Relaxed structures from a DFT study of interstitial H near the interface of amorphous SiO2 on amorphous InGaZnO4

They can include metastable forms and reference structures, such as a clean host or a free molecule. Learned potentials proposed many of the starting structures, and made any amorphous part.

A periodic cell (Ga20HIn20O150Si35Zn20, charge -1), relaxed in r2SCAN:
246
Lattice="11 0 0 0 11 0 0 0 26.3236" pbc="T T T"
Si 9.419 10.036 0.07
O 5.661 1.728 0.249
O 7.734 10.112 0.219
O 10.121 0.444 0.269
O 4.392 4.099 0.347
O 6.829 4.331 0.284
O 4.442 9.979 0.281
Zn 9.005 1.909 0.645
Zn 0.353 5.719 0.612
O 1.501 7.332 0.565
O 2.189 2.392 0.667
O 1.849 10.242 0.813
In 5.435 5.88 0.937
Ga 6.933 0.695 1.079
O 9.385 5.864 1.102
O 6.63 7.578 1.184
O 10.019 8.963 1.163
Zn 3.072 3.879 1.882
H 9.062 4.458 1.852
In 8.613 7.579 1.921
Ga 0.931 8.712 1.859
In 1.854 0.937 2.137
O 9.273 3.531 2.179
O 1.185 4.759 2.197
Zn 4.536 9.521 2.286
O 6.083 10.818 2.487
O 4.448 5.425 2.732
O 2.762 8.44 2.791
Zn 7.909 2.183 2.89
Ga 10.944 3.642 2.999
O 10.976 7.445 3.068
O 0.318 1.903 3.156
O 6.109 2.856 3.203
O 0.727 10.181 3.213
O 3.483 10.969 3.243
O 3.084 2.582 3.395
Zn 3.838 7.058 3.728
O 8.232 8.584 3.7
Ga 5.704 4.532 3.818
In 5.059 1.205 3.941
O 7.165 5.667 3.886
Zn 0.947 5.998 3.912
Zn 7.381 10.283 3.878
Ga 2.317 9.792 4.088
O 8.581 0.872 4.201
O 5.238 8.313 4.234
O 10.549 4.552 4.582
In 10.659 0.616 4.685
In 10.04 8.222 4.775
O 2.544 6.232 4.939
Zn 6.893 7.43 4.88
Ga 2.615 2.259 5.153
In 8.534 4.932 5.342
O 6.213 10.966 5.306
O 1.745 0.652 5.384
O 4.866 4.644 5.47
O 7.317 3.286 5.725
O 2.693 9.078 5.702
O 4.296 1.89 5.849
O 10.588 9.871 5.819
O 8.691 6.961 5.854
Zn 5.077 9.353 5.922
O 0.273 7.056 6.105
In 7.909 1.311 6.281
O 10.122 1.922 6.301
O 1.956 3.618 6.275
Ga 3.244 5.043 6.274
Zn 10.958 3.689 6.447
Ga 1.972 7.582 6.519
Ga 5.735 3.626 6.796
O 6.271 7.985 6.93
In 2.011 10.555 7.212
O 9.497 4.823 7.329
O 3.057 6.424 7.465
Ga 10.027 6.696 7.475
O 4.301 10.185 7.543
O 8.181 10.611 7.503
Ga 4.551 1.008 7.578
O 6.156 1.889 7.627
Zn 10.047 9.91 7.677
O 6.615 5.014 7.785
O 4.065 3.948 7.902
Ga 7.545 8.915 7.858
O 2.805 1.307 8.175
O 1.649 8.688 8.184
Zn 10.362 1.699 8.33
O 9.237 8.192 8.282
Ga 2.45 3.078 8.42
Zn 5.732 6.7 8.413
O 0.363 0.066 8.466
O 8.521 2.276 8.485
Ga 8.014 4.082 8.613
O 0.599 3.32 8.691
O 0.375 6.242 8.79
Ga 6.865 1.489 9.4
In 2.317 7.004 9.405
O 4.383 7.673 9.515
Ga 10.808 4.735 9.636
O 6.855 9.104 9.576
O 5.073 0.742 9.704
In 4.773 9.662 9.686
Zn 4.884 4.157 9.822
O 6.655 3.323 9.947
O 8.979 4.926 9.969
Zn 0.981 9.685 9.958
O 3.155 3.078 10.231
O 6.303 6.149 10.481
O 3.507 5.599 10.589
O 2.873 10.154 10.738
O 10.339 10.331 10.817
O 7.711 0.711 10.866
In 3.205 1.163 10.947
In 8.391 9.618 10.86
O 1.415 8.039 11.098
Ga 7.951 5.873 11.242
O 0.567 4.994 11.311
Ga 4.79 6.768 11.345
O 9.799 2.54 11.404
Zn 2.399 4.297 11.527
O 8.996 7.327 11.662
Ga 10.598 0.909 11.769
In 7.762 2.709 11.783
O 1.301 1.604 11.934
O 4.756 8.515 12.085
In 0.162 6.925 12.335
O 5.74 2.524 12.366
Zn 10.611 3.848 12.598
O 7.633 4.672 12.61
In 2.705 8.968 12.726
O 7.568 9.474 12.777
O 3.628 1.13 13.047
O 4.578 5.734 13.098
O 9.942 0.075 13.355
O 2.195 6.885 13.397
Zn 7.92 0.24 13.548
Si 5.129 1.552 13.545
O 2.459 4.184 13.463
Zn 8.527 7.932 13.546
Ga 5.761 9.219 13.545
O 10.249 5.512 13.63
O 5.945 0.143 13.671
O 10.425 8.412 13.68
O 1.378 10.198 13.775
In 5.975 4.236 13.902
Si 3.119 5.641 13.903
In 1.903 2.017 13.962
O 8.223 2.107 13.967
O 10.864 2.692 14.139
Si 10.832 9.916 14.12
O 6.684 7.814 14.441
O 4.081 9.236 14.539
O 5.117 2.547 14.793
Si 9.458 2.546 14.947
Si 9.762 5.448 15.17
O 8.675 6.652 15.422
O 9.07 4.027 15.5
O 6.354 5.34 15.537
O 3.412 5.676 15.498
Si 7.023 6.759 15.645
O 10.313 10.044 15.668
O 2.11 2.01 15.944
O 0.05 5.638 16.116
Si 4.051 9.706 16.106
O 9.68 1.55 16.199
O 5.36 10.629 16.309
O 2.727 10.514 16.541
O 7.872 10.748 16.573
Si 9.473 0.01 16.651
O 4.401 3.762 17.048
Si 3.601 5.142 17.019
Si 2.46 1.019 17.134
O 6.673 7.416 17.081
O 4.237 8.476 17.127
Si 6.483 0.2 17.3
O 6.312 1.806 17.422
O 2.106 4.959 17.644
Si 0.573 5.469 17.622
Si 4.953 2.551 17.933
Si 5.277 7.516 17.906
O 3.777 1.443 18
O 4.468 6.125 17.982
O 1.259 0.994 18.219
O 9.963 10.741 18.158
O 0.499 6.949 18.282
O 10.604 4.474 18.462
O 6.37 10.575 18.795
Si 10.92 0.703 19.042
O 10.03 2.033 19.305
O 5.317 3.122 19.41
O 5.732 8.095 19.363
O 2.524 8.031 19.622
Si 1.064 7.335 19.731
Si 10.337 3.543 19.758
Si 5.784 9.623 19.959
O 4.232 9.912 20.346
O 0.288 0.011 20.445
O 3.101 4.084 20.458
O 0.071 8.378 20.462
O 1.208 5.992 20.611
O 0.656 3.447 20.678
Si 4.679 3.859 20.677
O 9.137 4.137 20.69
O 5.29 5.346 20.904
Si 3.246 8.756 20.888
Si 1.72 4.554 21.124
Si 0.53 9.685 21.319
O 6.592 9.841 21.336
O 2.086 9.492 21.738
O 3.971 7.594 21.765
O 4.911 2.96 21.998
Si 4.95 6.358 22.124
Si 8.774 3.944 22.257
O 7.506 2.968 22.396
O 6.37 6.957 22.549
O 1.831 4.661 22.723
O 10.7 9.785 22.672
O 8.785 7.974 22.877
Si 6.661 10.392 22.884
O 6.025 0.875 23.046
Si 6.081 2.48 23.005
O 10.07 3.382 23.041
O 8.424 5.349 23.028
O 8.255 10.561 23.177
O 4.283 5.462 23.32
Si 7.756 6.821 23.324
Si 9.346 9.402 23.422
Si 2.892 4.856 23.919
O 5.993 9.373 23.921
O 5.869 3.199 24.442
O 2.981 3.374 24.606
Si 10.479 3.354 24.614
O 0.661 2.285 24.824
O 2.338 6.037 24.891
O 7.519 6.812 24.932
O 2.62 8.863 25.047
O 9.683 9.276 24.984
O 2.795 0.648 25.117
O 10.746 4.854 25.232
Si 2.188 2.158 25.379
O 9.073 3.016 25.401
In 8.539 5.113 25.67
Si 2.698 7.378 25.747
In 6.071 8.739 25.832
Si 2.957 10.217 25.925
Si 5.663 3.243 26.066
O 4.266 7.239 26.19

A periodic cell (Ga20HIn20O150Si35Zn20, charge -1), relaxed in r2SCAN:
246
Lattice="11 0 0 0 11 0 0 0 26.3236" pbc="T T T"
O 7.596 9.978 0.131
Si 9.28 10.037 0.131
O 6.772 1.904 0.398
O 9.743 0.493 0.536
O 1.471 7.463 0.482
O 4.658 3.713 0.564
Zn 0.499 5.701 0.605
Ga 6.281 0.175 0.725
Zn 8.876 2.13 0.653
O 2.167 2.528 0.726
O 2.147 10.479 0.785
In 5.357 5.802 0.927
O 9.392 5.788 1.113
O 6.616 7.471 1.131
O 9.909 8.91 1.154
H 9.137 4.944 1.611
Zn 3.019 3.869 2.009
In 8.528 7.537 2.031
Ga 0.853 8.626 1.968
In 1.92 0.981 2.198
O 9.075 3.382 2.161
O 1.064 4.733 2.219
O 6.059 10.791 2.479
O 4.284 5.379 2.686
Zn 4.66 9.344 2.732
O 2.635 8.399 2.836
Ga 10.752 3.578 2.938
O 10.847 7.393 3.093
O 0.705 10.192 3.132
O 6.013 2.867 3.156
O 0.4 1.933 3.261
O 3.523 10.881 3.324
O 3.115 2.502 3.447
Zn 7.876 2.542 3.487
Zn 3.652 6.972 3.74
Ga 5.589 4.543 3.792
O 8.13 8.578 3.788
O 7.067 5.662 3.902
Zn 7.41 10.336 3.877
In 5.036 1.213 3.997
Zn 0.775 5.906 4.003
Ga 2.238 9.807 4.14
O 8.57 0.874 4.212
O 5.117 8.194 4.269
O 10.394 4.486 4.556
In 10.64 0.586 4.681
In 9.948 8.185 4.848
O 2.427 6.13 4.96
Zn 6.819 7.404 4.95
Ga 2.573 2.207 5.202
O 6.157 10.902 5.286
O 1.754 0.563 5.38
In 8.418 4.939 5.421
O 4.795 4.6 5.458
O 7.293 3.154 5.588
O 2.665 9.009 5.712
O 10.643 9.827 5.816
O 4.277 1.899 5.92
O 8.612 6.951 5.942
Zn 5.018 9.32 5.966
O 0.21 6.982 6.121
O 10.112 1.838 6.336
O 1.885 3.558 6.303
Ga 3.182 4.984 6.303
In 7.92 1.234 6.365
Zn 10.882 3.631 6.407
Ga 1.914 7.527 6.532
Ga 5.652 3.507 6.743
O 6.205 7.933 6.942
In 1.985 10.488 7.244
O 9.46 4.757 7.341
O 3.047 6.393 7.465
Ga 10.002 6.627 7.533
O 8.181 10.484 7.461
O 6.145 1.823 7.631
O 4.249 10.143 7.582
Ga 4.515 0.964 7.661
O 6.605 4.908 7.678
Zn 10.045 9.825 7.677
O 4.022 3.904 7.912
Ga 7.522 8.812 7.883
O 2.753 1.263 8.199
O 1.589 8.615 8.19
O 9.221 8.126 8.345
Zn 10.358 1.644 8.372
Ga 2.403 3.035 8.449
Zn 5.645 6.593 8.355
O 8.493 2.207 8.485
O 0.333 10.993 8.496
Ga 7.974 4.021 8.619
O 0.56 3.244 8.753
O 0.364 6.158 8.804
Ga 6.83 1.453 9.429
In 2.29 6.953 9.415
O 4.359 7.618 9.51
O 6.833 9.086 9.59
O 5.039 0.711 9.707
Ga 10.778 4.667 9.669
In 4.755 9.607 9.723
Zn 4.847 4.11 9.839
O 6.628 3.29 9.945
O 8.945 4.876 9.97
Zn 0.944 9.642 9.982
O 3.134 3.035 10.252
O 6.282 6.089 10.448
O 3.482 5.555 10.604
O 2.851 10.112 10.754
O 7.682 0.688 10.889
In 8.376 9.599 10.864
O 10.325 10.306 10.87
In 3.161 1.121 10.968
O 1.391 8.001 11.104
Ga 7.926 5.842 11.233
O 0.54 4.964 11.337
Ga 4.78 6.732 11.322
O 9.78 2.511 11.428
Zn 2.368 4.259 11.538
O 8.975 7.29 11.671
Ga 10.584 0.885 11.81
In 7.746 2.683 11.8
O 1.281 1.589 11.967
O 4.759 8.489 12.06
In 0.137 6.901 12.346
O 5.721 2.511 12.374
Zn 10.582 3.827 12.617
O 7.615 4.65 12.614
In 2.695 8.93 12.719
O 7.57 9.463 12.794
O 3.612 1.106 13.063
O 4.57 5.718 13.1
O 9.937 0.061 13.41
O 2.182 6.863 13.408
O 2.456 4.163 13.475
Zn 8.512 7.905 13.542
Ga 5.761 9.197 13.519
Zn 7.917 0.222 13.599
Si 5.115 1.532 13.55
O 5.939 0.128 13.665
O 10.238 5.493 13.651
O 10.406 8.389 13.703
O 1.376 10.159 13.776
In 5.954 4.216 13.901
Si 3.113 5.622 13.903
In 1.903 2.02 13.982
O 8.219 2.099 14.003
Si 10.837 9.887 14.143
O 10.863 2.688 14.159
O 6.659 7.769 14.417
O 4.081 9.216 14.516
O 5.1 2.523 14.802
Si 9.462 2.542 14.971
Si 9.756 5.445 15.19
O 8.658 6.64 15.429
O 9.086 4.02 15.544
O 6.348 5.304 15.545
O 3.409 5.651 15.499
Si 7.006 6.73 15.627
O 10.368 10.027 15.708
O 2.116 2.021 15.967
O 0.039 5.682 16.134
Si 4.054 9.695 16.076
O 9.711 1.547 16.221
O 5.371 10.608 16.28
O 2.741 10.516 16.517
O 7.896 10.75 16.492
Si 9.498 0.004 16.648
Si 3.591 5.123 17.019
Si 2.476 1.009 17.134
O 4.397 3.748 17.075
O 6.657 7.402 17.057
O 4.224 8.465 17.101
Si 6.511 0.19 17.237
O 6.324 1.792 17.392
O 2.094 4.953 17.648
Si 0.58 5.516 17.63
Si 4.971 2.528 17.931
Si 5.262 7.503 17.874
O 3.795 1.42 18.008
O 4.449 6.118 17.979
O 1.275 0.953 18.221
O 9.934 10.761 18.179
O 0.561 7.005 18.283
O 10.59 4.555 18.491
O 6.452 10.546 18.724
Si 10.924 0.715 19.039
O 10.074 2.073 19.29
O 5.73 8.082 19.327
O 5.37 3.087 19.412
O 2.6 8.126 19.597
Si 1.159 7.391 19.717
Si 10.344 3.583 19.756
Si 5.869 9.61 19.892
O 4.348 9.976 20.339
O 3.124 3.99 20.412
O 0.28 0.039 20.455
O 0.17 8.399 20.507
O 1.363 6.034 20.563
O 0.654 3.525 20.69
Si 4.707 3.846 20.655
O 9.115 4.125 20.692
O 5.252 5.363 20.855
Si 3.334 8.839 20.862
Si 1.789 4.575 21.081
O 6.75 9.776 21.228
Si 0.612 9.735 21.331
O 4.048 7.666 21.739
O 2.183 9.594 21.709
O 4.966 3.016 22.018
Si 5.019 6.415 22.06
Si 8.822 3.976 22.273
O 6.495 6.965 22.381
O 7.543 3.038 22.533
O 1.951 4.711 22.675
O 10.836 9.839 22.721
O 6.074 0.826 22.839
O 8.917 8.063 22.83
Si 6.761 10.36 22.759
Si 6.108 2.422 22.989
O 10.155 3.451 23.018
O 8.532 5.426 23.017
O 8.338 10.623 23.087
Si 7.854 6.922 23.204
O 4.392 5.586 23.332
Si 9.442 9.5 23.418
O 6.106 9.334 23.791
Si 2.933 5.089 23.888
O 5.782 2.865 24.512
Si 10.573 3.44 24.59
O 2.333 6.383 24.671
O 0.766 2.389 24.813
O 2.981 3.742 24.799
O 7.594 6.957 24.814
O 9.71 9.454 24.997
O 3.004 0.959 25.084
O 2.803 9.107 25.062
O 10.858 4.958 25.186
O 9.158 3.132 25.35
Si 2.276 2.399 25.438
In 8.655 5.25 25.503
In 6.129 8.482 25.642
Si 2.701 7.595 25.696
Si 3.164 10.508 25.863
Si 5.964 3.202 26.089
O 4.246 7.289 26.188
O 6.875 4.559 26.279
O 4.778 10.337 26.286

A periodic cell (Ga20HIn20O150Si35Zn20, charge -1), relaxed in r2SCAN:
246
Lattice="11 0 0 0 11 0 0 0 26.3236" pbc="T T T"
O 6.94 4.471 0.182
O 4.23 10.115 0.194
O 6.67 1.851 0.432
Si 9.795 10.359 0.361
O 4.618 3.821 0.535
O 10.655 0.725 0.565
Zn 8.884 1.888 0.607
O 2.231 2.338 0.648
Zn 0.425 5.675 0.62
O 1.63 7.243 0.606
Ga 6.568 10.973 0.638
O 1.695 10.068 0.692
In 5.497 5.878 0.923
O 8.417 10.955 1.036
O 9.494 5.845 1.141
O 6.769 7.504 1.145
O 10.202 8.983 1.14
In 1.389 0.822 1.856
Zn 3.086 3.752 1.89
H 8.814 4.151 1.89
In 8.712 7.603 1.877
Ga 1.013 8.61 1.901
Zn 4.274 9.722 2.124
O 9.116 3.269 2.209
O 1.14 4.676 2.195
O 5.923 10.822 2.414
O 4.396 5.536 2.665
O 2.771 8.568 2.827
Ga 10.84 3.632 2.987
O 3.264 0.2 3.085
O 6.061 2.917 3.125
O 0.01 7.423 3.086
O 0.644 10.194 3.219
O 0.492 2.002 3.346
Zn 7.819 2.453 3.595
O 3.346 2.885 3.595
O 8.265 8.621 3.643
Zn 3.827 7.144 3.73
Zn 7.308 10.297 3.722
In 4.966 1.268 3.847
Ga 5.541 4.562 3.772
O 7.095 5.603 3.919
Zn 0.908 5.929 3.934
Ga 2.273 10.004 4.117
O 8.596 0.815 4.2
O 5.253 8.273 4.347
O 10.416 4.55 4.546
In 10.663 0.615 4.719
Zn 6.911 7.429 4.807
In 10.038 8.239 4.768
O 2.527 6.236 4.91
Ga 2.609 2.29 5.145
O 6.18 0.003 5.21
O 1.791 0.645 5.403
In 8.404 4.974 5.449
O 4.86 4.67 5.486
O 7.345 3.141 5.585
O 2.651 9.11 5.659
O 8.659 7.011 5.843
O 10.614 9.863 5.846
O 4.308 1.92 5.906
Zn 5.119 9.354 5.948
O 0.265 7.035 6.087
In 7.885 1.181 6.321
O 10.108 1.89 6.324
O 1.917 3.622 6.304
Ga 3.223 5.044 6.253
Zn 10.909 3.674 6.393
Ga 1.976 7.585 6.463
Ga 5.667 3.505 6.72
O 6.257 7.95 7.011
In 2.013 10.527 7.234
O 9.495 4.811 7.312
O 3.07 6.438 7.431
Ga 10.061 6.67 7.482
O 4.3 10.165 7.548
O 8.177 10.518 7.529
Ga 4.535 0.988 7.614
O 6.171 1.837 7.627
O 6.653 4.907 7.646
Zn 10.057 9.851 7.698
O 4.056 3.932 7.91
Ga 7.555 8.823 7.931
O 2.786 1.287 8.208
O 1.624 8.655 8.163
Zn 10.367 1.675 8.345
Zn 5.681 6.609 8.349
O 9.261 8.133 8.322
Ga 2.427 3.069 8.411
O 0.355 0.031 8.483
O 8.516 2.231 8.495
Ga 7.985 4.028 8.62
O 0.58 3.276 8.731
O 0.393 6.182 8.779
Ga 6.853 1.466 9.42
In 2.307 6.991 9.379
O 4.373 7.646 9.505
Ga 10.792 4.7 9.649
O 6.868 9.09 9.642
O 5.063 0.721 9.701
In 4.783 9.63 9.702
Zn 4.856 4.122 9.829
O 6.639 3.304 9.941
O 8.958 4.914 9.944
Zn 0.96 9.672 9.97
O 3.136 3.064 10.235
O 6.274 6.09 10.429
O 3.474 5.585 10.582
O 2.862 10.135 10.735
O 10.331 10.337 10.845
O 7.693 0.711 10.894
In 3.163 1.147 10.938
In 8.386 9.634 10.918
O 1.393 8.025 11.085
Ga 7.926 5.859 11.217
O 0.536 4.989 11.325
Ga 4.775 6.753 11.308
O 9.78 2.545 11.428
Zn 2.369 4.285 11.524
O 8.967 7.307 11.674
Ga 10.583 0.916 11.798
In 7.747 2.698 11.807
O 1.282 1.61 11.95
O 4.756 8.504 12.057
In 0.143 6.923 12.339
O 5.72 2.536 12.366
Zn 10.591 3.852 12.624
O 7.616 4.673 12.603
In 2.691 8.956 12.712
O 7.576 9.476 12.838
O 3.604 1.128 13.038
O 4.561 5.728 13.083
O 9.923 0.079 13.382
O 2.181 6.883 13.393
Si 5.103 1.552 13.535
O 2.442 4.18 13.461
Ga 5.748 9.211 13.527
O 5.926 0.148 13.639
Zn 7.904 0.242 13.637
Zn 8.507 7.898 13.56
O 10.266 5.515 13.667
O 10.404 8.411 13.683
O 1.362 10.186 13.766
In 5.947 4.234 13.895
Si 3.106 5.636 13.894
In 1.899 2.026 13.98
O 8.21 2.12 14.01
Si 10.82 9.911 14.129
O 10.856 2.692 14.155
O 6.621 7.77 14.413
O 4.06 9.234 14.508
O 5.075 2.545 14.787
Si 9.458 2.558 14.978
Si 9.756 5.47 15.198
O 8.638 6.66 15.393
O 9.089 4.041 15.539
O 6.343 5.307 15.546
O 3.402 5.661 15.489
Si 6.985 6.741 15.626
O 10.319 10.046 15.685
O 2.068 2.01 15.973
Si 4.036 9.715 16.072
O 9.69 1.559 16.227
O -0.001 5.728 16.183
O 5.345 10.647 16.241
O 2.715 10.518 16.518
O 7.862 10.776 16.522
Si 9.469 0.016 16.658
Si 3.571 5.151 17.022
Si 2.44 1.006 17.148
O 4.354 3.762 17.086
O 6.654 7.414 17.057
O 4.229 8.493 17.101
Si 6.46 0.217 17.241
O 6.284 1.819 17.394
O 2.076 5.018 17.652
Si 0.542 5.518 17.678
Si 4.931 2.546 17.95
Si 5.259 7.524 17.881
O 3.761 1.429 18.009
O 4.447 6.139 17.967
O 1.252 0.931 18.248
O 9.924 10.738 18.177
O 0.453 6.972 18.397
O 10.609 4.472 18.494
O 6.326 10.565 18.715
Si 10.905 0.67 19.074
O 10.049 2.021 19.334
O 5.712 8.095 19.336
O 5.327 3.091 19.433
O 2.498 8.066 19.694
Si 10.34 3.535 19.784
Si 1.051 7.346 19.838
Si 5.788 9.627 19.908
O 3.103 4.056 20.404
O 4.258 9.919 20.38
O 0.254 10.97 20.48
O 0.074 8.352 20.648
O 0.651 3.451 20.72
Si 4.679 3.866 20.678
O 9.119 4.127 20.688
O 1.239 5.984 20.677
O 5.271 5.364 20.881
Si 3.261 8.782 20.944
Si 1.755 4.532 21.132
O 6.693 9.866 21.211
Si 0.539 9.705 21.435
O 4.002 7.608 21.794
O 2.114 9.537 21.805
O 4.886 3.032 22.05
Si 5.019 6.388 22.113
Si 8.769 4.029 22.266
O 6.476 6.984 22.433
O 7.459 3.123 22.482
O 1.958 4.608 22.722
O 10.755 9.891 22.82
Si 6.663 10.403 22.764
O 6.008 0.886 22.887
Si 6.064 2.484 23.02
O 10.044 3.42 23.047
O 8.553 5.495 22.967
O 8.86 8.135 23.129
O 8.238 10.679 23.109
O 4.402 5.49 23.348
Si 7.808 6.922 23.316
Si 9.359 9.628 23.567
O 5.971 9.339 23.724
Si 3.014 4.828 23.914
O 5.838 2.977 24.547
O 3.084 3.369 24.649
Si 10.491 3.423 24.605
O 0.702 2.394 24.771
O 2.426 5.973 24.906
O 7.473 6.828 24.896
O 2.615 0.616 25.017
O 2.582 8.776 24.956
O 10.775 4.941 25.175
O 9.593 9.85 25.151
Si 2.199 2.177 25.347
O 9.138 3.069 25.454
In 8.649 5.262 25.662
Si 2.76 7.335 25.729
In 6.066 8.771 25.732
Si 2.783 10.178 25.802
O 4.345 7.26 26.144
Si 5.951 3.184 26.162

A periodic cell (Ga20HIn20O150Si35Zn20, net moment 1 μB), relaxed in r2SCAN:
246
Lattice="11 0 0 0 11 0 0 0 26.3236" pbc="T T T"
Si 9.41 10.043 0.12
O 5.748 1.76 0.243
O 7.722 10.089 0.215
O 6.848 4.363 0.258
O 4.469 9.977 0.325
O 4.412 4.086 0.356
O 10.033 0.457 0.514
Zn 0.354 5.709 0.628
O 1.501 7.323 0.563
Zn 9.04 2.004 0.74
O 2.199 2.401 0.686
O 1.842 10.25 0.816
In 5.434 5.882 0.931
Ga 6.886 0.607 1.016
O 9.373 5.786 1.145
O 10.012 8.913 1.145
O 6.632 7.575 1.202
Zn 3.054 3.873 1.886
H 8.946 4.344 1.89
In 8.626 7.527 1.946
Ga 0.932 8.697 1.868
In 1.851 0.934 2.146
O 9.149 3.419 2.24
O 1.141 4.738 2.214
Zn 4.596 9.48 2.338
O 6.133 10.874 2.505
O 4.39 5.448 2.702
O 2.712 8.434 2.793
Ga 10.893 3.637 3.013
O 6.035 2.897 3.123
O 10.94 7.435 3.073
O 0.322 1.914 3.173
O 0.722 10.188 3.218
O 3.506 10.944 3.222
O 3.097 2.564 3.404
Zn 7.853 2.476 3.537
Zn 3.783 7.067 3.716
O 8.225 8.584 3.7
Ga 5.636 4.571 3.782
In 5.038 1.218 3.927
O 7.125 5.672 3.906
Zn 0.894 5.988 3.947
Zn 7.4 10.292 3.896
Ga 2.32 9.799 4.089
O 8.611 0.848 4.226
O 5.207 8.346 4.156
O 10.463 4.552 4.572
In 10.697 0.6 4.696
In 10.033 8.232 4.79
O 2.525 6.213 4.93
Zn 6.867 7.463 4.853
Ga 2.632 2.263 5.171
O 6.197 10.969 5.29
O 1.797 0.633 5.373
O 4.853 4.638 5.449
In 8.455 4.989 5.436
O 7.365 3.182 5.534
O 2.718 9.06 5.689
O 10.631 9.859 5.841
O 4.338 1.942 5.866
O 8.673 7.007 5.88
Zn 5.06 9.361 5.901
O 0.276 7.033 6.092
O 10.158 1.895 6.311
O 1.944 3.622 6.262
Ga 3.236 5.039 6.271
In 7.964 1.258 6.356
Zn 10.944 3.683 6.421
Ga 1.976 7.575 6.513
Ga 5.689 3.538 6.725
O 6.248 7.962 6.894
In 2.026 10.535 7.215
O 9.51 4.812 7.318
O 3.092 6.431 7.449
Ga 10.059 6.682 7.492
O 4.298 10.174 7.537
O 8.201 10.529 7.483
Ga 4.567 0.991 7.616
O 6.19 1.869 7.596
O 6.669 4.941 7.627
Zn 10.072 9.865 7.705
O 4.075 3.945 7.895
Ga 7.548 8.843 7.857
O 2.805 1.313 8.14
O 1.636 8.663 8.162
Zn 5.679 6.635 8.332
O 9.247 8.153 8.307
Zn 10.402 1.689 8.35
O 8.537 2.246 8.45
Ga 2.458 3.077 8.429
O 0.382 0.044 8.472
Ga 8.004 4.051 8.61
O 0.608 3.305 8.7
O 0.404 6.205 8.775
Ga 6.866 1.478 9.401
In 2.32 7.001 9.399
O 4.391 7.654 9.488
Ga 10.81 4.716 9.642
O 6.86 9.086 9.568
O 5.074 0.739 9.656
In 4.786 9.641 9.696
Zn 4.885 4.144 9.843
O 6.664 3.315 9.913
O 8.976 4.926 9.936
Zn 0.981 9.687 9.977
O 3.166 3.065 10.23
O 6.282 6.089 10.415
O 3.494 5.59 10.575
O 2.886 10.147 10.722
O 7.707 0.7 10.849
O 10.331 10.338 10.809
In 8.389 9.604 10.87
In 3.192 1.154 10.959
O 1.412 8.037 11.086
Ga 7.936 5.863 11.21
O 0.559 4.992 11.312
Ga 4.793 6.755 11.315
O 9.791 2.542 11.387
Zn 2.392 4.291 11.523
O 8.971 7.321 11.644
Ga 10.59 0.911 11.774
In 7.757 2.685 11.796
O 1.294 1.606 11.926
O 4.767 8.508 12.056
O 5.725 2.513 12.327
In 0.16 6.925 12.336
Zn 10.589 3.853 12.596
O 7.619 4.665 12.579
In 2.712 8.956 12.732
O 7.573 9.473 12.786
O 3.621 1.127 13.044
O 4.58 5.733 13.073
O 9.936 0.074 13.355
O 2.196 6.883 13.381
Si 5.128 1.551 13.525
O 2.463 4.184 13.452
Zn 8.519 7.913 13.544
Ga 5.761 9.213 13.534
Zn 7.92 0.223 13.603
O 10.238 5.518 13.625
O 5.942 0.142 13.651
O 10.414 8.412 13.664
O 1.372 10.19 13.754
In 5.975 4.243 13.896
Si 3.125 5.64 13.891
In 1.899 2.029 13.958
O 8.218 2.105 13.963
O 10.856 2.693 14.124
Si 10.829 9.912 14.115
O 6.668 7.799 14.424
O 4.08 9.236 14.524
O 5.13 2.55 14.769
Si 9.455 2.55 14.943
Si 9.756 5.455 15.17
O 8.666 6.66 15.412
O 9.064 4.031 15.49
O 6.356 5.335 15.534
O 3.422 5.679 15.481
Si 7.013 6.76 15.639
O 10.317 10.043 15.663
O 2.125 2.034 15.932
O 0.04 5.645 16.116
Si 4.048 9.713 16.094
O 9.684 1.552 16.189
O 5.365 10.627 16.293
O 2.728 10.533 16.518
O 7.873 10.754 16.55
Si 9.476 0.012 16.645
O 4.405 3.765 17.031
Si 3.6 5.143 17.006
Si 2.463 1.036 17.121
O 6.661 7.426 17.068
O 4.224 8.483 17.116
Si 6.484 0.202 17.287
O 6.311 1.807 17.409
O 2.104 4.958 17.625
Si 0.574 5.477 17.62
Si 4.955 2.558 17.923
Si 5.266 7.524 17.897
O 3.777 1.451 17.994
O 4.462 6.13 17.971
O 1.248 1.019 18.188
O 9.957 10.757 18.157
O 0.514 6.958 18.278
O 10.607 4.489 18.472
O 6.375 10.576 18.783
Si 10.922 0.724 19.031
O 10.029 2.049 19.315
O 5.324 3.139 19.395
O 5.724 8.102 19.353
O 2.537 8.03 19.631
Si 1.07 7.345 19.73
Si 10.345 3.558 19.768
Si 5.785 9.629 19.948
O 4.236 9.923 20.345
O 0.32 0.028 20.423
O 3.111 4.119 20.439
O 0.079 8.395 20.455
O 1.198 6.004 20.618
O 0.668 3.453 20.682
Si 4.686 3.881 20.659
O 9.16 4.165 20.719
O 5.309 5.362 20.904
Si 3.256 8.764 20.892
Si 1.729 4.568 21.115
Si 0.544 9.704 21.303
O 6.594 9.843 21.33
O 2.093 9.497 21.742
O 3.993 7.611 21.775
O 4.91 2.979 21.983
Si 4.969 6.371 22.125
Si 8.787 3.963 22.28
O 7.507 3.003 22.407
O 6.396 6.964 22.555
O 10.702 9.829 22.648
O 1.849 4.663 22.715
O 8.816 8.007 22.942
Si 6.655 10.406 22.872
O 6.02 0.892 23.03
Si 6.077 2.497 22.985
O 10.068 3.374 23.074
O 8.452 5.368 23.087
O 8.245 10.589 23.174
O 4.301 5.476 23.326
Si 7.773 6.852 23.343
Si 9.365 9.464 23.428
Si 2.904 4.867 23.911
O 5.988 9.397 23.924
O 5.857 3.208 24.429
Si 10.489 3.346 24.639
O 2.974 3.389 24.618
O 0.66 2.265 24.867
O 2.343 6.048 24.881
O 7.516 6.854 24.955
O 9.748 9.433 24.989
O 2.644 8.877 25.068
O 2.835 0.662 25.154
O 10.76 4.851 25.245
Si 2.203 2.167 25.395
O 9.085 3.02 25.446
In 8.56 5.141 25.649
Si 2.698 7.381 25.744
In 6.055 8.681 25.804
Si 5.692 3.275 26.046
Si 2.981 10.224 25.956
O 4.273 7.236 26.18
